Relaxed structures: Pnma Pd3B(001) on Fm-3m Rh(110)

1 cell of Pd3B(001) on 4 of Rh(110), with [100] along [1-10]; the film is strained by −0.2% and −2.0% in the plane and +1.5% along its normal. The learned potential PET-MAD placed the film on the substrate, for up to three pairs of terminations. DFT then relaxed up to 6 Å on each side of the interface, with the rest of the substrate held and the rest of the film rigid, and the same atoms of each slab alone.

The interface (10 B, 30 Pd and 36 Rh atoms), relaxed in r2SCAN+rVV10:
76
Lattice="5.3662 0 0 0 7.589 0 0 0 36" pbc="T T F"
Rh 0.005 3.792 6.565
Rh 2.688 3.792 6.565
Rh 0.005 7.587 6.565
Rh 2.688 7.587 6.565
Rh 1.343 1.897 7.768
Rh 4.026 1.897 7.768
Rh 1.343 5.692 7.768
Rh 4.026 5.692 7.768
Rh 0.002 0.001 9.127
Rh 2.685 0.001 9.127
Rh 0.002 3.796 9.127
Rh 2.685 3.796 9.127
Rh 1.342 1.897 10.498
Rh 4.025 1.897 10.498
Rh 1.342 5.692 10.498
Rh 4.025 5.692 10.498
Rh 0 0 11.794
Rh 2.683 0 11.794
Rh 0 3.795 11.794
Rh 2.683 3.795 11.794
Rh 1.339 1.897 13.129
Rh 4.026 1.897 13.132
Rh 1.344 5.692 13.135
Rh 4.023 5.692 13.138
Rh 0.001 0.003 14.483
Rh 2.688 0.03 14.474
Rh 0 3.791 14.482
Rh 2.688 3.764 14.474
Rh 1.364 5.691 15.775
Rh 4.006 5.691 15.799
Rh 1.344 1.897 15.855
Rh 4.022 1.896 15.861
Rh 0.036 3.838 17.136
Rh 2.662 3.838 17.073
Rh 0.035 7.546 17.14
Rh 2.656 7.542 17.072
B 0.05 1.896 17.947
Pd 2.591 5.686 18.96
Pd 3.934 0.556 19.226
Pd 3.951 3.217 19.224
Pd 5.266 5.688 19.258
Pd 1.241 0.553 19.52
Pd 1.254 3.241 19.51
B 2.693 1.896 20.327
B 1.439 5.659 20.726
Pd 4.606 1.873 21.463
Pd 3.004 4.315 21.458
Pd 3.007 7.014 21.452
Pd 0.327 4.324 22.018
Pd 0.33 7.007 22.011
Pd 1.878 1.868 22.248
B 4.168 5.67 22.696
B 5.359 1.869 23.397
Pd 2.265 5.665 23.763
Pd 3.795 0.495 23.87
Pd 3.794 3.242 23.872
Pd 1.106 0.506 24.591
Pd 1.106 3.231 24.593
Pd 4.972 5.663 24.683
B 2.665 1.869 25.144
B 1.495 5.663 25.748
Pd 4.545 1.868 26.219
Pd 3.043 4.298 26.29
Pd 3.039 7.028 26.291
Pd 0.349 4.306 27.025
Pd 0.346 7.019 27.024
Pd 1.851 1.868 27.14
B 4.127 5.661 27.631
B 5.307 1.867 28.228
Pd 2.293 5.663 28.644
Pd 3.784 0.472 28.811
Pd 3.786 3.263 28.81
Pd 1.056 0.467 29.475
B 2.499 1.87 29.466
Pd 1.057 3.271 29.475
Pd 4.989 5.663 29.475

The strained slab of Pnma Pd3B(001) alone (10 B and 30 Pd atoms), relaxed in r2SCAN+rVV10:
40
Lattice="5.3662 0 0 0 7.589 0 0 0 24" pbc="T T F"
Pd 3.766 0.457 6.74
B 5.204 1.864 6.732
Pd 3.766 3.272 6.739
Pd 2.318 5.659 6.755
Pd 1.122 0.469 7.422
Pd 1.122 3.26 7.422
Pd 4.99 5.659 7.583
B 2.667 1.865 7.975
B 1.463 5.658 8.598
Pd 4.566 1.864 9.065
Pd 3.06 4.303 9.197
Pd 3.06 7.015 9.198
Pd 0.384 4.294 9.928
Pd 0.384 7.023 9.928
Pd 1.892 1.864 9.994
B 4.194 5.658 10.477
B 0.012 1.864 11.06
Pd 2.304 5.658 11.545
Pd 3.8 0.511 11.624
Pd 3.8 3.217 11.623
Pd 1.121 0.502 12.371
Pd 1.12 3.227 12.373
Pd 4.987 5.659 12.463
B 2.68 1.865 12.925
B 1.509 5.658 13.529
Pd 4.559 1.863 13.999
Pd 3.058 4.293 14.07
Pd 3.054 7.023 14.072
Pd 0.363 4.302 14.805
Pd 0.36 7.014 14.805
Pd 1.866 1.863 14.92
B 4.142 5.657 15.411
B 5.322 1.862 16.009
Pd 2.307 5.658 16.424
Pd 3.798 0.467 16.592
Pd 3.8 3.258 16.591
B 2.514 1.865 17.246
Pd 1.071 0.462 17.255
Pd 1.071 3.266 17.255
Pd 5.003 5.658 17.255
